Al2AuZn3 (R-3m)

This crystal was derived from Mg2AuZn3 (R-3m; itself a constructed crystal) by replacing Mg by Al.

How was it computed?
r2SCAN: meta-GGA DFT (our DFT code), gave the structure
PBEsol: plane-wave DFT (our DFT code), relaxed for itself

Computing times, on virtual CPUs of a shared AMD EPYC server
Method | k-points | One run
r2SCAN (our DFT code) | 9×9×9 | 43 s on 1 CPU
PBEsol (our DFT code) | 9×9×9 | 29 s on 1 CPU
r2SCAN-L (VASP) | 9×9×9 | not given
LAK (VASP) | 9×9×9 | not given
HSE06 (our DFT code) | 7×7×7 | 46 s on 4 CPUs
One run is the wall time to compute the 6-atom cell from scratch, at fixed geometry with those k-points, plus any analysis of its bands, orbitals and charges, which differs between methods.

A machine-learned potential finds that this structure, once disturbed, distorts and gains at least 121 meV per atom. The plasma energy is the unscreened one, from the bands' slopes on the Fermi surface, which was sampled on a fine grid of its own, and not on the k-mesh. It is not the plasmon's energy, which is shifted by transitions between bands. Among metals that have been measured, Drude fits to optical data mostly come within 10% of such values for simple and noble metals. They are up to about 40% lower for transition metals and their compounds, and lower still for strongly correlated ones. The mean over directions is a root mean square. Spin-orbit coupling can matter with Au: in tests on metals with 5d elements, it lowered the plasma energy by 5% typically and 17% at most. The product ρλ of resistivity and mean free path follows from the Fermi surface alone, which was sampled on a fine grid of its own, and not on the k-mesh. It assumes one mean free path λ for all electrons, and gives neither ρ nor λ by itself. The smaller it is, the less resistivity a thin film's or wire's surfaces add. As a guide to real films it is rough: among metals that have been measured, fits to resistivity against thickness match it for some, and are larger for most, at times tenfold. The mean over directions is a harmonic one. Spin-orbit coupling can matter with Au: in tests on W and Pt, it raised ρλ by 10 to 25%.

What does the calculation predict?
Property | Method and value
Formation energy (eV/atom) | r2SCAN gives 0.051, PBEsol gives 0.013
Volume per atom (Å³) | r2SCAN gives 15.96, PBEsol gives 15.93
Drude plasma energy (mean over directions), in eV | r2SCAN gives 8.81, PBEsol gives 8.89
Resistivity times mean free path, ρλ (mean over directions), in 10⁻¹⁶ Ω m² | r2SCAN gives 8.1, PBEsol gives 7.7

It has no band gap in r2SCAN. It has none in HSE06 either. LDA in the program GPAW has no result, as it relaxes the crystal to another structure.

What is known of its stability?
At 0 K, PBEsol finds it unstable against strain. In r2SCAN it is unstable against its elements.

Where are the atoms?
The crystal is trigonal (R-3m). Its primitive cell in extended XYZ format, in Å:
6
Lattice="2.5518 1.4733 4.2449 -2.5518 1.4733 4.2449 0 -2.9466 4.2449" pbc="T T T"
Al 0 0 4.817
Al 0 0 7.918
Zn 0 -1.473 2.122
Zn 1.276 0.737 2.122
Zn -1.276 0.737 2.122
Au 0 0 0